Relaxed point defects in Tl2ZrGe3O9 (P63/m)

Each is one defect in a periodic cell, named by the atoms that it adds and removes. Nearby atoms may have rearranged, and its site needn't be the most stable one. Unless it was free, the lattice is the bulk crystal's, which may come from another functional.

One O vacancy (Ge18O53Tl12Zr6), relaxed in HSE06:
89
Lattice="0 0 10.69 10.784 6.2261 0 -10.784 6.2261 0" pbc="T T T"
Zr -3.515 6.188 0.022
Zr 3.54 6.218 0.068
Tl -0.091 4.368 0.476
Tl 6.874 4.119 0.676
Tl 3.865 10.15 0.684
O -1.031 1.404 1.049
O -9.044 6.58 0.999
O 2.561 7.678 1.205
O -0.549 10.927 1.156
O -4.362 4.723 1.278
O 2.686 4.718 1.254
O -1.832 6.205 1.298
O -4.378 7.649 1.283
O 5.111 6.244 1.451
O 4.776 3.23 2.505
O -1.547 8.743 2.547
Ge -1.819 1.535 2.572
O -2.369 3.218 2.642
O -6.783 6.677 2.59
Ge -8.525 7.022 2.581
Ge -5.423 7.788 2.624
Ge -3.996 3.879 2.732
Ge 3.146 3.887 2.681
O 7.582 6.673 2.653
Ge -1.308 7.007 2.728
Ge 1.799 7.772 2.742
O 5.608 8.772 2.719
Ge -0.409 10.097 2.655
O 0.429 6.672 2.845
Ge 5.841 7.023 2.79
O 2.019 2.521 2.87
O 1.217 9.447 2.884
O -9.144 6.152 3.93
O -0.844 1.402 3.985
O 2.801 7.604 4.132
O -0.882 10.952 4.075
O -4.2 4.688 4.241
O 3.003 4.671 4.208
O -1.929 6.47 4.248
O -4.67 7.669 4.187
O 5.453 6.429 4.37
Tl 0.027 3.811 4.623
Tl 7.403 4.307 4.716
Tl 3.298 10.439 4.701
Zr -3.698 6.359 5.314
Zr 0.013 12.437 5.255
Zr 3.62 6.227 5.423
Tl 3.57 2.364 6.023
Tl -0.113 7.958 6.033
Tl 6.922 8.15 6.055
O 0.65 1.619 6.361
O 1.115 11.125 6.416
O 9.128 6.021 6.462
O -5.195 6.053 6.642
O 1.905 6.199 6.558
O -2.842 7.718 6.617
O 4.412 4.739 6.683
O 4.446 7.649 6.72
Ge -1.981 4.806 7.773
O 6.796 5.739 7.839
Ge 0.339 2.396 7.885
O 1.555 3.7 7.873
O -1.272 3.061 7.968
Ge 1.288 5.444 7.991
Ge 8.539 5.416 7.965
O -0.426 5.817 7.971
O 2.419 9.224 7.955
Ge 1.841 10.899 7.962
O -5.566 3.67 8.098
Ge 5.417 4.664 8.081
Ge -5.816 5.413 8.11
O -7.559 5.758 8.129
Ge -3.146 8.568 8.089
Ge 4.043 8.566 8.123
O -4.782 9.215 8.086
O -1.978 9.905 8.053
O 0.754 1.463 9.281
O 0.833 11.004 9.348
O 9.061 6.182 9.408
O -2.566 4.854 9.497
O 1.932 6.022 9.485
O 4.696 4.904 9.624
O -5.254 6.104 9.576
O -2.798 7.766 9.565
O 4.265 7.832 9.66
Tl -3.213 2.246 9.941
Tl -7.471 8.084 9.965
Tl -0.026 8.486 10.036
Zr -0.005 0.011 10.585
